Relaxed point defects in MgZrO3 (R3c)

Each is one defect in a periodic cell, named by the atoms that it adds and removes. Nearby atoms may have rearranged, and its site needn't be the most stable one. Unless it was free, the lattice is the bulk crystal's, which may come from another functional.

One interstitial N atom (Mg38NO114Zr38, charge -1), relaxed in r2SCAN:
191
Lattice="7.932 10.6856 4.7455 13.22 -1.5265 -4.7455 -5.288 12.2121 -4.7455" pbc="T T T"
Mg 7.932 10.698 -9.473
O 8.726 9.306 -7.97
O 6.334 10.693 -7.973
O 8.736 12.063 -7.975
Mg 5.285 9.158 -7.106
Mg 10.57 9.16 -7.093
Mg 7.941 13.743 -7.114
Zr 10.558 6.112 -6.462
Zr 2.643 10.673 -6.473
Zr 7.926 10.682 -6.464
Zr 10.6 15.288 -6.501
O 12.417 3.207 -5.611
O 9.507 4.593 -5.597
O 7.114 5.965 -5.596
O 12.407 5.964 -5.608
O 4.495 7.774 -5.61
O 9.767 7.778 -5.594
O 1.585 9.154 -5.615
O 6.884 9.16 -5.593
O 12.154 9.165 -5.61
O -0.798 10.538 -5.611
O 4.488 10.535 -5.616
O 9.761 10.535 -5.593
O 1.843 12.328 -5.607
O 7.137 12.36 -5.614
O 12.414 12.358 -5.612
O 4.237 13.731 -5.615
O 9.53 13.756 -5.618
O 7.136 15.116 -5.618
O 12.433 15.121 -5.616
O 9.785 16.942 -5.621
O 12.152 18.351 -5.599
Mg 13.222 16.81 -4.767
Mg 10.563 3.062 -4.738
Mg 2.637 7.627 -4.747
Mg 7.926 7.627 -4.663
Mg 13.205 7.641 -4.747
Mg -0.008 12.212 -4.742
Mg 5.288 12.21 -4.74
Mg 10.569 12.215 -4.743
Mg 7.943 16.785 -4.748
Zr 10.567 -0.001 -4.096
Zr 7.914 4.594 -4.072
Zr 13.206 4.586 -4.097
Zr 10.539 9.148 -4.068
Zr -0.009 9.158 -4.098
Zr 5.281 9.163 -4.093
Zr -2.645 13.745 -4.101
Zr 2.634 13.707 -4.097
Zr 7.937 13.741 -4.106
Zr 13.215 13.744 -4.104
Zr 10.576 18.325 -4.11
Zr 15.861 18.329 -4.091
O 3.668 3.033 -3.26
O 6.025 4.375 -3.332
O 3.418 6.25 -3.273
O 6.075 10.84 -3.254
O 1.086 16.763 -3.258
O 8.723 -0.147 -3.233
O 6.076 1.647 -3.247
O 11.373 1.678 -3.243
O 8.969 3.057 -3.232
O 14.265 3.064 -3.247
O 11.363 4.438 -3.24
O 8.698 6.251 -3.22
O 14.011 6.256 -3.245
O 1.044 7.639 -3.241
O 6.323 7.647 -3.219
O 11.607 7.629 -3.23
O -1.851 9.013 -3.231
O 3.431 9.017 -3.247
O 8.73 8.977 -3.179
O 13.981 9.022 -3.247
O 0.782 10.825 -3.235
O 11.351 10.83 -3.235
O 16.644 10.851 -3.243
O -1.606 12.213 -3.24
O 3.694 12.199 -3.241
O 8.972 12.206 -3.243
O 14.255 12.218 -3.237
O 0.785 13.579 -3.244
O 6.089 13.591 -3.242
O 11.37 13.589 -3.243
O 16.655 13.596 -3.237
O -1.844 15.401 -3.241
O 3.438 15.357 -3.233
O 8.733 15.406 -3.244
O 14.015 15.413 -3.243
O 6.361 16.768 -3.245
O 11.624 16.8 -3.248
O 16.908 16.799 -3.229
O 3.575 18.059 -3.153
O 8.724 18.172 -3.244
O 14.018 18.174 -3.239
O 11.37 19.992 -3.238
Mg 5.269 6.06 -2.465
Mg 7.924 1.516 -2.364
Mg -0.007 6.114 -2.364
Mg 10.527 6.116 -2.359
Mg 15.891 6.102 -2.392
Mg 2.632 10.686 -2.363
Mg 7.921 10.661 -2.363
Mg 13.197 10.691 -2.37
Mg 0.007 15.263 -2.374
Mg 5.288 15.261 -2.367
Mg 10.576 15.268 -2.379
Mg 15.857 15.266 -2.352
Mg 7.927 19.843 -2.367
Zr 5.285 3.048 -1.752
Zr 10.579 3.04 -1.732
Zr -0.008 3.058 -1.724
Zr 2.646 7.63 -1.738
Zr 13.218 7.629 -1.732
Zr 18.52 7.656 -1.729
Zr -0.022 12.211 -1.723
Zr 5.294 12.216 -1.727
Zr 10.56 12.208 -1.73
Zr 15.851 12.217 -1.725
Zr 2.648 16.771 -1.727
Zr 7.929 16.791 -1.733
Zr 13.215 16.79 -1.738
Zr 5.29 21.387 -1.726
Zr 7.802 7.589 -1.574
O 6.861 5.801 -1.143
O 1.847 0.154 -0.86
O 4.233 1.531 -0.875
O 7.121 2.847 -0.876
O 1.832 2.908 -0.859
O 4.426 4.694 -0.92
O 9.798 4.702 -0.857
O 1.582 6.122 -0.871
O 12.174 6.104 -0.878
O 4.518 7.48 -0.944
O 15.046 7.495 -0.856
O 1.849 9.299 -0.868
O 12.403 9.295 -0.867
O 17.709 9.349 -0.856
O 7.073 9.406 -0.916
O 4.203 10.713 -0.869
O 9.52 10.696 -0.856
O 14.8 10.683 -0.874
O 1.822 12.079 -0.875
O 7.132 12.105 -0.868
O 12.41 12.056 -0.875
O 17.696 12.082 -0.862
O 4.494 13.877 -0.861
O 9.769 13.886 -0.876
O 15.066 13.883 -0.884
O 1.584 15.248 -0.863
O 6.878 15.275 -0.86
O 12.155 15.264 -0.89
O 9.772 16.642 -0.877
O 1.876 18.459 -0.866
O 7.128 18.46 -0.866
O 4.245 19.859 -0.855
O 9.71 7.46 -0.83
O 20.103 10.706 -0.846
O 4.489 16.625 -0.844
O 1.853 21.239 -0.839
Mg 7.956 4.509 -0.015
Mg 2.635 4.594 0.007
Mg 5.216 9.198 -0.008
Mg 10.546 9.152 0.008
Mg 15.863 9.165 0.001
Mg 2.639 13.741 0.006
Mg 13.214 13.73 -0.021
Mg 7.923 13.75 0.012
Mg 5.279 18.316 0.009
Zr 5.361 6.057 0.522
Zr 10.605 6.092 0.645
Zr 7.897 10.694 0.644
Zr 13.209 10.672 0.642
Zr 10.564 15.25 0.631
O 7.026 7.348 0.681
Zr 2.606 10.714 0.651
Zr 5.277 15.272 0.651
O 3.464 5.943 1.488
O 11.365 7.783 1.51
N 5.915 7.854 1.507
O 3.626 9.229 1.537
O 8.988 9.206 1.532
O 14.266 9.158 1.505
O 11.376 10.542 1.513
O 6.074 10.618 1.521
O 8.712 12.368 1.505
O 6.333 13.76 1.52
O 8.727 15.126 1.507
O 6.072 16.941 1.517
Mg 7.998 7.602 2.402
Mg 5.27 12.243 2.391
Mg 10.559 12.212 2.374

One interstitial N atom (Mg38NO114Zr38, charge +1), loosely relaxed in r2SCAN:
191
Lattice="7.932 10.6856 4.7455 13.22 -1.5265 -4.7455 -5.288 12.2121 -4.7455" pbc="T T T"
O 8.718 9.294 -7.982
O 6.331 10.689 -7.987
O 8.72 12.054 -7.981
Mg 10.57 9.138 -7.102
Mg 5.28 9.159 -7.122
Mg 7.894 13.711 -7.12
Zr 10.603 6.106 -6.46
Zr 2.639 10.683 -6.474
Zr 7.924 10.682 -6.472
Zr 10.49 15.197 -6.459
O 12.381 15.152 -5.686
O 9.77 16.937 -5.681
O 12.122 18.3 -5.672
O 12.468 3.216 -5.606
O 9.555 4.587 -5.607
O 12.512 5.925 -5.62
O 7.135 5.954 -5.63
O 4.496 7.778 -5.616
O 9.796 7.771 -5.609
O 1.6 9.156 -5.601
O 6.88 9.156 -5.621
O 12.164 9.167 -5.595
O -0.797 10.525 -5.598
O 4.485 10.532 -5.616
O 9.767 10.545 -5.62
O 1.852 12.355 -5.615
O 7.133 12.357 -5.608
O 12.409 12.367 -5.627
O 4.242 13.74 -5.613
O 9.519 13.716 -5.6
O 7.141 15.108 -5.615
Mg 7.937 7.624 -4.763
Mg 13.199 16.798 -4.769
Mg 10.602 3.054 -4.738
Mg 2.652 7.622 -4.744
Mg 13.204 7.649 -4.689
Mg 0.008 12.2 -4.74
Mg 5.278 12.208 -4.744
Mg 10.573 12.203 -4.723
Mg 7.917 16.798 -4.749
Mg 15.839 21.353 -4.745
Zr 10.567 -0.004 -4.108
Zr 7.953 4.581 -4.112
Zr 13.254 4.584 -4.069
Zr 0.019 9.15 -4.083
Zr 5.306 9.162 -4.111
Zr 10.567 9.185 -4.096
Zr -2.659 13.657 -4.089
Zr 2.637 13.734 -4.1
Zr 7.904 13.737 -4.08
Zr 13.208 13.75 -4.118
Zr 10.568 18.321 -4.104
Zr 15.857 18.308 -4.098
O 6.105 1.673 -3.255
O 6.106 4.421 -3.265
O 3.448 6.264 -3.262
O 6.36 7.629 -3.273
O 11.367 13.605 -3.252
O -1.859 15.405 -3.253
O 8.724 15.413 -3.256
O 14.005 15.418 -3.264
O 1.029 16.806 -3.256
O 11.616 16.796 -3.259
O 14.002 18.174 -3.257
O 8.729 -0.156 -3.243
O 11.361 1.667 -3.248
O 14.272 3.008 -3.24
O 3.696 3.058 -3.239
O 9.003 3.066 -3.241
O 11.42 4.433 -3.211
O 8.738 6.255 -3.246
O 1.07 7.621 -3.197
O 11.563 7.688 -3.198
O -1.825 8.998 -3.223
O 3.46 9.033 -3.222
O 8.714 9.03 -3.243
O 14.006 9.041 -3.216
O 0.796 10.834 -3.239
O 6.079 10.837 -3.241
O 16.649 10.844 -3.243
O 11.361 10.857 -3.242
O -1.592 12.179 -3.232
O 3.692 12.22 -3.241
O 8.973 12.226 -3.233
O 14.256 12.245 -3.244
O 0.791 13.589 -3.244
O 6.071 13.598 -3.234
O 16.655 13.598 -3.247
O 3.427 15.414 -3.242
O 6.328 16.796 -3.232
O 16.928 16.808 -3.218
O 3.416 18.172 -3.245
O 8.729 18.166 -3.25
O 11.361 19.98 -3.246
O 13.803 6.347 -3.102
Mg 5.301 6.094 -2.454
Mg 7.956 1.523 -2.376
Mg -0.048 6.099 -2.429
Mg 10.582 6.105 -2.356
Mg 2.637 10.712 -2.367
Mg 7.924 10.708 -2.362
Mg 13.209 10.719 -2.367
Mg -0.009 15.269 -2.383
Mg 5.275 15.272 -2.367
Mg 10.57 15.272 -2.372
Mg 15.865 15.271 -2.378
Mg 7.934 19.842 -2.358
Mg 15.736 6.22 -2.333
Zr 5.323 3.01 -1.76
Zr 7.955 7.669 -1.761
Zr -0.016 3.042 -1.729
Zr 10.579 3.052 -1.724
Zr 18.485 7.629 -1.741
Zr 2.72 7.703 -1.73
Zr 13.153 7.678 -1.663
Zr -0.005 12.212 -1.72
Zr 5.275 12.215 -1.723
Zr 10.574 12.225 -1.719
Zr 15.865 12.214 -1.728
Zr 2.638 16.8 -1.729
Zr 7.927 16.788 -1.732
Zr 13.221 16.796 -1.744
Zr 5.296 21.356 -1.719
O 4.605 7.505 -0.962
O 4.24 1.531 -0.853
O 1.829 2.813 -0.883
O 7.155 2.897 -0.876
O 4.555 4.695 -0.904
O 9.796 4.724 -0.862
O 1.828 5.865 -0.892
O 6.926 6.085 -0.892
O 9.759 7.496 -0.851
O 1.826 9.343 -0.881
O 7.143 9.311 -0.87
O 17.701 9.297 -0.873
O 12.369 9.381 -0.854
O 4.225 10.696 -0.868
O 9.513 10.71 -0.86
O 14.802 10.7 -0.867
O 20.091 10.678 -0.874
O 1.838 12.087 -0.866
O 7.116 12.071 -0.862
O 12.418 12.095 -0.864
O 17.711 12.068 -0.871
O 4.482 13.892 -0.868
O 9.775 13.895 -0.867
O 15.086 13.894 -0.877
O 1.572 15.282 -0.882
O 6.877 15.27 -0.863
O 12.17 15.278 -0.877
O 4.477 16.649 -0.866
O 9.769 16.644 -0.871
O 1.841 18.465 -0.869
O 7.148 18.456 -0.853
O 4.232 19.842 -0.862
O 1.844 0.114 -0.84
O 12.138 6.13 -0.817
O 15.029 7.507 -0.84
Mg 2.772 4.311 -0.053
Mg 7.973 4.546 -0.003
Mg 5.287 9.184 -0.008
Mg 10.547 9.181 0.023
Mg 15.851 9.171 0.006
Mg 7.93 13.742 0.004
Mg 2.63 13.757 0.002
Mg 13.234 13.755 -0.017
Mg 5.289 18.319 0.013
N 2.237 6.712 0.263
Zr 5.425 6.121 0.509
Zr 2.615 10.705 0.645
Zr 7.923 10.69 0.648
Zr 13.204 10.692 0.646
Zr 5.272 15.259 0.638
Zr 10.585 15.269 0.641
Zr 10.567 6.113 0.663
O 3.257 6.07 1.099
O 6.071 7.769 1.489
O 11.369 7.782 1.517
O 3.661 9.166 1.495
O 8.975 9.173 1.516
O 14.258 9.168 1.509
O 6.069 10.529 1.499
O 11.37 10.544 1.53
O 8.716 12.362 1.502
O 6.336 13.75 1.512
O 8.747 15.129 1.532
O 6.064 16.935 1.501
Mg 7.925 7.642 2.385
Mg 5.275 12.21 2.369
Mg 10.567 12.21 2.377
O 7.107 9 3.875

One interstitial N atom (Mg38NO114Zr38, charge +3), relaxed in r2SCAN:
191
Lattice="7.932 10.6856 4.7455 13.22 -1.5265 -4.7455 -5.288 12.2121 -4.7455" pbc="T T T"
O 6.329 10.658 -8.051
O 8.751 9.304 -7.977
O 8.727 12.062 -7.993
Mg 10.596 9.144 -7.113
Mg 5.295 9.159 -7.143
Mg 7.934 13.741 -7.11
Zr 10.606 6.096 -6.466
Zr 2.635 10.703 -6.487
Zr 7.962 10.69 -6.487
Zr 10.574 15.239 -6.461
O 4.479 7.774 -5.653
O 6.903 9.143 -5.652
O 4.505 10.558 -5.653
O 12.423 3.179 -5.61
O 9.524 4.592 -5.61
O 12.455 5.947 -5.617
O 7.124 5.985 -5.604
O 9.818 7.771 -5.618
O 1.632 9.162 -5.605
O 12.199 9.158 -5.611
O -0.767 10.54 -5.611
O 9.788 10.529 -5.615
O 7.13 12.329 -5.604
O 1.862 12.365 -5.616
O 12.434 12.356 -5.606
O 9.523 13.719 -5.61
O 4.236 13.768 -5.617
O 7.136 15.103 -5.61
O 12.416 15.101 -5.606
O 9.79 16.92 -5.594
O 12.161 18.235 -5.579
Mg 2.642 7.598 -4.76
Mg 7.974 7.641 -4.759
Mg 5.27 12.237 -4.759
Mg 10.576 3.069 -4.741
Mg 13.251 7.622 -4.74
Mg -5.241 12.245 -4.731
Mg 0.022 12.219 -4.742
Mg 10.582 12.196 -4.741
Mg 13.237 16.74 -4.732
Mg 7.93 16.776 -4.741
Zr 5.295 9.159 -4.236
Zr 10.574 0.042 -4.058
Zr 7.932 4.575 -4.106
Zr 13.229 4.574 -4.094
Zr 10.615 9.148 -4.104
Zr 0.007 9.167 -4.107
Zr -2.626 13.735 -4.099
Zr 7.947 13.734 -4.106
Zr 13.219 13.73 -4.1
Zr 2.644 13.771 -4.104
Zr 10.551 18.288 -4.058
Zr 15.913 18.304 -4.058
O 3.417 6.24 -3.266
O 8.763 8.991 -3.265
O 3.706 12.245 -3.265
O 14.009 18.199 -3.305
O 11.411 19.989 -3.305
O 8.73 -0.134 -3.232
O 6.092 1.682 -3.236
O 11.386 1.687 -3.234
O 3.694 3.05 -3.235
O 8.991 3.069 -3.241
O 14.278 3.051 -3.23
O 6.088 4.446 -3.233
O 11.386 4.436 -3.243
O 14.071 6.24 -3.248
O 8.734 6.259 -3.247
O 1.065 7.631 -3.248
O 11.68 7.63 -3.242
O -1.826 9.003 -3.241
O 14.083 9.005 -3.242
O 0.818 10.829 -3.233
O 11.386 10.825 -3.235
O 16.678 10.831 -3.236
O -1.578 12.207 -3.235
O 8.981 12.201 -3.232
O 14.283 12.217 -3.241
O 0.806 13.6 -3.235
O 6.088 13.586 -3.247
O 11.372 13.586 -3.235
O 16.667 13.593 -3.231
O -1.846 15.413 -3.241
O 8.722 15.404 -3.241
O 14.026 15.42 -3.248
O 3.427 15.452 -3.242
O 1.035 16.846 -3.241
O 6.34 16.793 -3.243
O 11.626 16.779 -3.232
O 16.932 16.778 -3.234
O 3.435 18.217 -3.247
O 8.72 18.169 -3.234
O 6.293 7.731 -3.144
O 3.559 9.008 -3.145
O 6.034 10.738 -3.145
Mg 7.945 1.544 -2.367
Mg -0.011 6.072 -2.375
Mg 5.271 6.112 -2.423
Mg 10.622 6.106 -2.375
Mg 2.67 10.703 -2.424
Mg 7.946 10.66 -2.424
Mg 13.24 10.676 -2.364
Mg 0.009 15.28 -2.364
Mg 5.276 15.298 -2.375
Mg 10.565 15.261 -2.367
Mg 15.877 15.267 -2.365
Mg 7.94 19.838 -2.366
Mg 15.869 6.034 -2.306
Zr -0.022 3.035 -1.728
Zr 5.297 3.031 -1.743
Zr 10.58 3.076 -1.72
Zr 2.573 7.58 -1.747
Zr 8.024 7.59 -1.747
Zr 13.257 7.615 -1.729
Zr -0.013 12.221 -1.743
Zr 10.602 12.224 -1.743
Zr 15.855 12.232 -1.715
Zr 5.29 12.306 -1.747
Zr 2.652 16.825 -1.728
Zr 7.921 16.776 -1.721
Zr 13.22 16.768 -1.741
Zr 5.321 21.375 -1.715
Zr 18.516 7.631 -1.21
Mg 5.296 9.158 -1.206
O 1.877 0.142 -0.86
O 4.245 1.53 -0.86
O 1.824 2.876 -0.868
O 7.131 2.926 -0.864
O 9.785 4.752 -0.871
O 1.583 6.055 -0.876
O 12.199 6.108 -0.865
O 4.446 7.416 -0.921
O 9.84 7.495 -0.875
O 15.142 7.47 -0.915
O 7.23 9.295 -0.922
O 12.473 9.293 -0.869
O 14.814 10.707 -0.861
O 4.21 10.764 -0.922
O 12.428 12.064 -0.861
O 4.464 13.927 -0.875
O 9.775 13.865 -0.865
O 15.063 13.903 -0.865
O 6.868 15.25 -0.871
O 1.59 15.307 -0.869
O 12.168 15.268 -0.87
O 9.766 16.622 -0.872
O 4.486 16.662 -0.864
O 1.835 18.53 -0.915
O 7.159 18.466 -0.865
O 4.48 4.71 -0.844
O 6.878 6.157 -0.836
O 1.904 9.289 -0.837
O 17.656 9.359 -0.833
O 9.557 10.676 -0.843
O 7.103 12.03 -0.836
O 1.85 12.09 -0.844
O 17.703 12.071 -0.848
O 4.259 19.855 -0.848
O 1.934 21.252 -0.833
Mg 2.603 4.538 0.011
Mg 7.936 4.605 0.007
Mg 10.644 9.137 0.012
Mg 15.823 9.176 0.014
Mg 7.919 13.722 0.007
Mg 13.215 13.747 0.004
Mg 2.64 13.801 0.012
Mg 5.314 18.316 0.004
Zr 5.222 6.038 0.558
Zr 8.036 10.656 0.558
Zr 13.225 10.696 0.646
Zr 2.628 10.783 0.556
Zr 10.559 15.242 0.641
Zr 10.588 6.108 0.651
Zr 5.291 15.266 0.651
N 5.295 9.161 0.981
O 3.444 5.967 1.51
O 11.382 7.779 1.515
O 8.985 9.151 1.511
O 14.285 9.153 1.497
O 11.382 10.532 1.504
O 8.7 12.31 1.504
O 6.313 13.704 1.499
O 8.712 15.079 1.504
O 6.094 16.931 1.502
O 5.882 7.99 1.597
O 3.994 9.237 1.596
O 6.014 10.249 1.596
Mg 8 7.666 2.439
Mg 5.236 12.249 2.44
Mg 10.569 12.205 2.381
O 6.842 12.162 3.831

One interstitial N atom (Mg38NO114Zr38, atomic moments summing to 0.8 μB), loosely relaxed in r2SCAN:
191
Lattice="7.932 10.6856 4.7455 13.22 -1.5265 -4.7455 -5.288 12.2121 -4.7455" pbc="T T T"
Mg 7.939 10.686 -9.481
O 8.727 9.301 -7.98
O 6.324 10.682 -8.004
O 8.728 12.054 -7.985
Mg 10.577 9.149 -7.103
Mg 5.286 9.158 -7.104
Mg 7.939 13.731 -7.108
Zr 10.578 6.102 -6.462
Zr 2.645 10.681 -6.462
Zr 7.93 10.681 -6.47
Zr 10.586 15.268 -6.493
O 12.424 3.194 -5.611
O 9.519 4.583 -5.608
O 7.126 5.953 -5.613
O 12.42 5.952 -5.606
O 4.494 7.773 -5.616
O 9.776 7.773 -5.612
O 1.601 9.148 -5.611
O 6.881 9.159 -5.614
O 12.166 9.153 -5.606
O -0.767 10.533 -5.603
O 4.491 10.533 -5.611
O 9.766 10.529 -5.605
O 1.85 12.344 -5.602
O 7.134 12.351 -5.618
O 12.424 12.35 -5.609
O 4.243 13.737 -5.609
O 9.528 13.736 -5.614
O 7.139 15.111 -5.609
O 12.428 15.114 -5.62
O 9.798 16.934 -5.611
O 12.16 18.355 -5.56
Mg 13.228 16.795 -4.765
Mg 10.576 3.067 -4.737
Mg 2.647 7.618 -4.743
Mg 7.928 7.626 -4.732
Mg 13.22 7.625 -4.738
Mg 0.007 12.208 -4.729
Mg 5.29 12.207 -4.739
Mg 10.574 12.205 -4.742
Mg 7.949 16.779 -4.745
Zr 10.563 0.026 -4.08
Zr 7.927 4.577 -4.095
Zr 13.225 4.58 -4.092
Zr 0.01 9.147 -4.09
Zr 10.564 9.144 -4.088
Zr 5.286 9.156 -4.1
Zr -2.642 13.726 -4.096
Zr 2.642 13.722 -4.096
Zr 7.941 13.731 -4.104
Zr 13.217 13.737 -4.1
Zr 10.569 18.318 -4.092
Zr 15.871 18.308 -4.071
O 3.68 3.026 -3.26
O 6.059 4.391 -3.293
O 3.429 6.242 -3.257
O 6.336 7.628 -3.254
O 1.075 16.747 -3.262
O 8.725 -0.141 -3.218
O 6.085 1.655 -3.246
O 11.381 1.681 -3.238
O 14.253 3.038 -3.242
O 8.98 3.058 -3.233
O 11.377 4.431 -3.243
O 8.728 6.249 -3.247
O 14.031 6.247 -3.236
O 1.058 7.625 -3.234
O 11.621 7.627 -3.235
O -1.834 9.003 -3.229
O 3.445 9.004 -3.236
O 8.727 8.984 -3.218
O 13.997 9.016 -3.238
O 0.796 10.817 -3.228
O 6.079 10.824 -3.239
O 11.358 10.821 -3.236
O 16.659 10.845 -3.245
O -1.596 12.201 -3.237
O 3.695 12.202 -3.241
O 8.975 12.201 -3.235
O 14.266 12.217 -3.236
O 0.797 13.573 -3.237
O 6.096 13.58 -3.238
O 11.373 13.58 -3.238
O 16.662 13.59 -3.238
O -1.843 15.385 -3.243
O 3.45 15.381 -3.236
O 8.734 15.399 -3.241
O 14.016 15.413 -3.25
O 6.358 16.772 -3.239
O 11.628 16.792 -3.239
O 16.919 16.787 -3.233
O 3.535 18.103 -3.198
O 8.725 18.162 -3.234
O 14.02 18.174 -3.245
O 11.373 19.996 -3.239
Mg 7.933 1.524 -2.359
Mg 0.005 6.096 -2.362
Mg 5.284 6.075 -2.45
Mg 10.568 6.101 -2.37
Mg 15.915 6.086 -2.389
Mg 2.644 10.678 -2.359
Mg 7.923 10.663 -2.362
Mg 13.208 10.689 -2.367
Mg 0.004 15.246 -2.366
Mg 5.297 15.255 -2.369
Mg 10.577 15.257 -2.373
Mg 15.861 15.26 -2.365
Mg 7.94 19.833 -2.362
Zr 5.288 3.017 -1.757
Zr -0.018 3.043 -1.721
Zr 10.584 3.046 -1.727
Zr 2.652 7.619 -1.724
Zr 7.893 7.593 -1.704
Zr 13.232 7.623 -1.73
Zr -0.006 12.201 -1.72
Zr 5.29 12.216 -1.731
Zr 10.563 12.199 -1.727
Zr 15.867 12.209 -1.722
Zr 2.652 16.767 -1.731
Zr 7.934 16.778 -1.724
Zr 13.216 16.782 -1.732
Zr 5.335 21.39 -1.712
Zr 18.48 7.735 -1.563
O 6.88 5.936 -1.049
O 1.852 0.139 -0.859
O 4.234 1.513 -0.873
O 1.824 2.879 -0.866
O 7.125 2.873 -0.873
O 4.419 4.677 -0.928
O 9.802 4.713 -0.868
O 1.586 6.104 -0.872
O 12.182 6.099 -0.875
O 4.519 7.481 -0.89
O 15.058 7.489 -0.85
O 1.862 9.291 -0.855
O 7.107 9.307 -0.88
O 12.42 9.292 -0.863
O 4.218 10.71 -0.862
O 9.517 10.675 -0.857
O 14.799 10.693 -0.867
O 20.081 10.668 -0.87
O 1.836 12.068 -0.864
O 12.41 12.054 -0.871
O 17.712 12.093 -0.86
O 4.495 13.881 -0.866
O 9.772 13.872 -0.868
O 15.071 13.88 -0.878
O 1.591 15.255 -0.865
O 6.883 15.257 -0.86
O 12.162 15.259 -0.879
O 4.495 16.631 -0.856
O 9.776 16.631 -0.868
O 1.889 18.466 -0.875
O 7.147 18.452 -0.859
O 1.86 21.212 -0.867
O 9.747 7.466 -0.848
O 17.632 9.414 -0.85
O 7.12 12.047 -0.848
O 4.286 19.865 -0.826
Mg 7.965 4.538 -0.016
Mg 2.601 4.555 -0.001
Mg 10.571 9.144 0.008
Mg 5.222 9.206 -0.006
Mg 15.826 9.174 0.03
Mg 2.643 13.74 0.006
Mg 7.925 13.719 0.01
Mg 13.217 13.729 -0.019
Mg 5.302 18.306 0.016
Zr 5.288 5.966 0.513
Zr 10.615 6.089 0.638
Zr 13.213 10.676 0.64
Zr 10.569 15.246 0.64
Zr 2.619 10.701 0.66
Zr 7.929 10.653 0.654
Zr 5.285 15.261 0.651
O 6.776 7.442 1.041
O 3.405 5.892 1.468
O 11.379 7.771 1.513
O 9.027 9.177 1.535
O 14.268 9.16 1.514
O 11.381 10.537 1.516
O 8.704 12.336 1.512
O 6.334 13.73 1.506
O 8.73 15.098 1.511
O 6.085 16.929 1.514
O 3.664 9.233 1.566
O 6.091 10.466 1.551
N 5.623 7.673 1.729
Mg 5.28 12.219 2.369
Mg 10.557 12.206 2.375
Mg 8.128 7.608 2.475
